Relaxed crystal structures

Ba3Nb8O11F2 (I4/mmm), relaxed in r2SCAN:
{"group": "I4/mmm", "cell": {"a": 4.236, "c": 37.803}, "sites": [["Ba", "2b", 0, 0, 0.5], ["Ba", "4e", 0, 0, 0.2941], ["Nb", "4e", 0, 0, 0.055], ["Nb", "8g", 0, 0.5, 0.1076], ["Nb", "4e", 0, 0, 0.158], ["O", "2a", 0, 0, 0], ["O", "8g", 0, 0.5, 0.0526], ["O", "4e", 0, 0, 0.3915], ["O", "8g", 0, 0.5, 0.1648], ["F", "4e", 0, 0, 0.2224]]}

Ba4Sc2Nb10O17F2 (I4/mmm), relaxed in r2SCAN:
{"group": "I4/mmm", "cell": {"a": 4.194, "c": 55.35}, "sites": [["Ba", "4e", 0, 0, 0.3486], ["Ba", "4e", 0, 0, 0.2797], ["Sc", "4e", 0, 0, 0.1866], ["Nb", "4c", 0, 0.5, 0], ["Nb", "4e", 0, 0, 0.0375], ["Nb", "8g", 0, 0.5, 0.0769], ["Nb", "4e", 0, 0, 0.1127], ["O", "2b", 0, 0, 0.5], ["O", "8g", 0, 0.5, 0.0382], ["O", "4e", 0, 0, 0.4249], ["O", "8g", 0, 0.5, 0.1146], ["O", "4e", 0, 0, 0.1507], ["O", "8g", 0, 0.5, 0.1909], ["F", "4e", 0, 0, 0.2302]]}

Ba3Nb8H2O11 (I4/mmm), relaxed in r2SCAN:
{"group": "I4/mmm", "cell": {"a": 4.235, "c": 37.892}, "sites": [["Ba", "2b", 0, 0, 0.5], ["Ba", "4e", 0, 0, 0.2943], ["Nb", "4e", 0, 0, 0.055], ["Nb", "8g", 0, 0.5, 0.1075], ["Nb", "4e", 0, 0, 0.1596], ["O", "2a", 0, 0, 0], ["O", "8g", 0, 0.5, 0.0525], ["O", "4e", 0, 0, 0.391], ["O", "8g", 0, 0.5, 0.164], ["H", "4e", 0, 0, 0.2155]]}

Ba3Nb9O14Br (P4mm), relaxed in r2SCAN:
{"group": "P4mm", "cell": {"a": 4.203, "c": 22.178}, "sites": [["Ba", "1b", 0.5, 0.5, 0.0928], ["Ba", "1b", 0.5, 0.5, 0.9082], ["Ba", "1b", 0.5, 0.5, 0.4476], ["Nb", "1a", 0, 0, 0.0013], ["Nb", "1a", 0, 0, 0.1865], ["Nb", "1a", 0, 0, 0.8163], ["Nb", "2c", 0.5, 0, 0.2757], ["Nb", "2c", 0.5, 0, 0.7252], ["Nb", "1a", 0, 0, 0.3623], ["Nb", "1a", 0, 0, 0.6372], ["O", "2c", 0.5, 0, 0.0017], ["O", "1a", 0, 0, 0.0902], ["O", "1a", 0, 0, 0.9131], ["O", "2c", 0.5, 0, 0.1815], ["O", "2c", 0.5, 0, 0.8217], ["O", "1b", 0.5, 0.5, 0.277], ["O", "1b", 0.5, 0.5, 0.7279], ["O", "2c", 0.5, 0, 0.3728], ["O", "2c", 0.5, 0, 0.6328], ["Br", "1a", 0, 0, 0.5056]]}

Ba5Nb16O23F2 (I4/mmm), relaxed in r2SCAN:
{"group": "I4/mmm", "cell": {"a": 4.213, "c": 70.734}, "sites": [["Ba", "2b", 0, 0, 0.5], ["Ba", "4e", 0, 0, 0.3845], ["Ba", "4e", 0, 0, 0.2736], ["Nb", "4e", 0, 0, 0.0293], ["Nb", "8g", 0, 0.5, 0.0579], ["Nb", "4e", 0, 0, 0.0863], ["Nb", "4e", 0, 0, 0.1452], ["Nb", "8g", 0, 0.5, 0.1734], ["Nb", "4e", 0, 0, 0.2004], ["O", "2a", 0, 0, 0], ["O", "8g", 0, 0.5, 0.028], ["O", "4e", 0, 0, 0.4422], ["O", "8g", 0, 0.5, 0.0877], ["O", "4e", 0, 0, 0.1157], ["O", "8g", 0, 0.5, 0.144], ["O", "4e", 0, 0, 0.3262], ["O", "8g", 0, 0.5, 0.2041], ["F", "4e", 0, 0, 0.2352]]}

Ba5ScNb15O23F2 (I4mm), relaxed in r2SCAN:
{"group": "I4mm", "cell": {"a": 4.203, "c": 71.38}, "sites": [["Ba", "2a", 0, 0, 0.5077], ["Ba", "2a", 0, 0, 0.5617], ["Ba", "2a", 0, 0, 0.736], ["Ba", "2a", 0, 0, 0.8503], ["Ba", "2a", 0, 0, 0.9611], ["Sc", "2a", 0, 0, 0.0338], ["Nb", "2a", 0, 0, 0.0911], ["Nb", "4b", 0, 0.5, 0.1187], ["Nb", "2a", 0, 0, 0.1487], ["Nb", "4b", 0, 0.5, 0.1785], ["Nb", "2a", 0, 0, 0.2064], ["Nb", "2a", 0, 0, 0.2649], ["Nb", "4b", 0, 0.5, 0.2931], ["Nb", "2a", 0, 0, 0.3214], ["Nb", "2a", 0, 0, 0.3797], ["Nb", "4b", 0, 0.5, 0.4078], ["Nb", "2a", 0, 0, 0.4346], ["O", "4b", 0, 0.5, 0.0297], ["O", "2a", 0, 0, 0.0612], ["O", "4b", 0, 0.5, 0.0894], ["O", "2a", 0, 0, 0.6197], ["O", "4b", 0, 0.5, 0.1485], ["O", "2a", 0, 0, 0.6775], ["O", "4b", 0, 0.5, 0.2077], ["O", "2a", 0, 0, 0.2357], ["O", "4b", 0, 0.5, 0.2636], ["O", "2a", 0, 0, 0.7932], ["O", "4b", 0, 0.5, 0.3227], ["O", "2a", 0, 0, 0.3506], ["O", "4b", 0, 0.5, 0.3786], ["O", "2a", 0, 0, 0.9082], ["O", "4b", 0, 0.5, 0.4382], ["F", "2a", 0, 0, -0.0021], ["F", "2a", 0, 0, 0.4681]]}

Ba4Zr2Nb10O17F2 (I4/mmm), relaxed in r2SCAN:
{"group": "I4/mmm", "cell": {"a": 4.22, "c": 55.907}, "sites": [["Ba", "4e", 0, 0, 0.3562], ["Ba", "4e", 0, 0, 0.2793], ["Zr", "4e", 0, 0, 0.1856], ["Nb", "4c", 0, 0.5, 0], ["Nb", "4e", 0, 0, 0.0374], ["Nb", "8g", 0, 0.5, 0.0757], ["Nb", "4e", 0, 0, 0.1102], ["O", "2b", 0, 0, 0.5], ["O", "8g", 0, 0.5, 0.0378], ["O", "4e", 0, 0, 0.4252], ["O", "8g", 0, 0.5, 0.1138], ["O", "4e", 0, 0, 0.1512], ["O", "8g", 0, 0.5, 0.1921], ["F", "4e", 0, 0, 0.2303]]}

K2Ba2Zr2Nb10O17F2 (I4/mmm), relaxed in r2SCAN:
{"group": "I4/mmm", "cell": {"a": 4.198, "c": 55.103}, "sites": [["Ba", "4e", 0, 0, 0.3475], ["K", "4e", 0, 0, 0.2755], ["Zr", "4e", 0, 0, 0.1886], ["Nb", "4c", 0, 0.5, 0], ["Nb", "4e", 0, 0, 0.0377], ["Nb", "8g", 0, 0.5, 0.0773], ["Nb", "4e", 0, 0, 0.1131], ["O", "2b", 0, 0, 0.5], ["O", "8g", 0, 0.5, 0.0383], ["O", "4e", 0, 0, 0.4245], ["O", "8g", 0, 0.5, 0.115], ["O", "4e", 0, 0, 0.1515], ["O", "8g", 0, 0.5, 0.1889], ["F", "4e", 0, 0, 0.2279]]}

Ba4Ti2Nb10O17F2 (I4/mmm), relaxed in r2SCAN:
{"group": "I4/mmm", "cell": {"a": 4.184, "c": 54.732}, "sites": [["Ba", "4e", 0, 0, 0.3486], ["Ba", "4e", 0, 0, 0.2798], ["Ti", "4e", 0, 0, 0.1866], ["Nb", "4c", 0, 0.5, 0], ["Nb", "4e", 0, 0, 0.0382], ["Nb", "8g", 0, 0.5, 0.0778], ["Nb", "4e", 0, 0, 0.1134], ["O", "2b", 0, 0, 0.5], ["O", "8g", 0, 0.5, 0.0387], ["O", "4e", 0, 0, 0.4236], ["O", "8g", 0, 0.5, 0.1162], ["O", "4e", 0, 0, 0.1537], ["O", "8g", 0, 0.5, 0.191], ["F", "4e", 0, 0, 0.2294]]}

Ba5Sc2Nb14O23F2 (I4/mmm), relaxed in r2SCAN:
{"group": "I4/mmm", "cell": {"a": 4.193, "c": 71.813}, "sites": [["Ba", "2b", 0, 0, 0.5], ["Ba", "4e", 0, 0, 0.326], ["Ba", "4e", 0, 0, 0.2729], ["Sc", "4e", 0, 0, 0.2011], ["Nb", "4e", 0, 0, 0.0292], ["Nb", "8g", 0, 0.5, 0.057], ["Nb", "4e", 0, 0, 0.0868], ["Nb", "8g", 0, 0.5, 0.1165], ["Nb", "4e", 0, 0, 0.1442], ["O", "2a", 0, 0, 0], ["O", "8g", 0, 0.5, 0.0279], ["O", "4e", 0, 0, 0.4419], ["O", "8g", 0, 0.5, 0.0868], ["O", "4e", 0, 0, 0.3846], ["O", "8g", 0, 0.5, 0.1456], ["O", "4e", 0, 0, 0.1734], ["O", "8g", 0, 0.5, 0.2045], ["F", "4e", 0, 0, 0.2347]]}

Ba5Sc2Nb14O23F2 (I4/mmm), relaxed in PBEsol:
{"group": "I4/mmm", "cell": {"a": 4.167, "c": 71.258}, "sites": [["Ba", "2b", 0, 0, 0.5], ["Ba", "4e", 0, 0, 0.3259], ["Ba", "4e", 0, 0, 0.2728], ["Sc", "4e", 0, 0, 0.2014], ["Nb", "4e", 0, 0, 0.0291], ["Nb", "8g", 0, 0.5, 0.0571], ["Nb", "4e", 0, 0, 0.0868], ["Nb", "8g", 0, 0.5, 0.1166], ["Nb", "4e", 0, 0, 0.1445], ["O", "2a", 0, 0, 0], ["O", "8g", 0, 0.5, 0.0279], ["O", "4e", 0, 0, 0.4419], ["O", "8g", 0, 0.5, 0.0868], ["O", "4e", 0, 0, 0.3845], ["O", "8g", 0, 0.5, 0.1458], ["O", "4e", 0, 0, 0.1736], ["O", "8g", 0, 0.5, 0.2047], ["F", "4e", 0, 0, 0.2349]]}

K2Ba3Zr2Nb14O23F2 (I4/mmm), relaxed in r2SCAN:
{"group": "I4/mmm", "cell": {"a": 4.196, "c": 71.568}, "sites": [["Ba", "2b", 0, 0, 0.5], ["Ba", "4e", 0, 0, 0.3251], ["K", "4e", 0, 0, 0.2696], ["Zr", "4e", 0, 0, 0.2027], ["Nb", "4e", 0, 0, 0.0293], ["Nb", "8g", 0, 0.5, 0.0572], ["Nb", "4e", 0, 0, 0.087], ["Nb", "8g", 0, 0.5, 0.1169], ["Nb", "4e", 0, 0, 0.1446], ["O", "2a", 0, 0, 0], ["O", "8g", 0, 0.5, 0.028], ["O", "4e", 0, 0, 0.4418], ["O", "8g", 0, 0.5, 0.087], ["O", "4e", 0, 0, 0.3842], ["O", "8g", 0, 0.5, 0.146], ["O", "4e", 0, 0, 0.1741], ["O", "8g", 0, 0.5, 0.2029], ["F", "4e", 0, 0, 0.233]]}
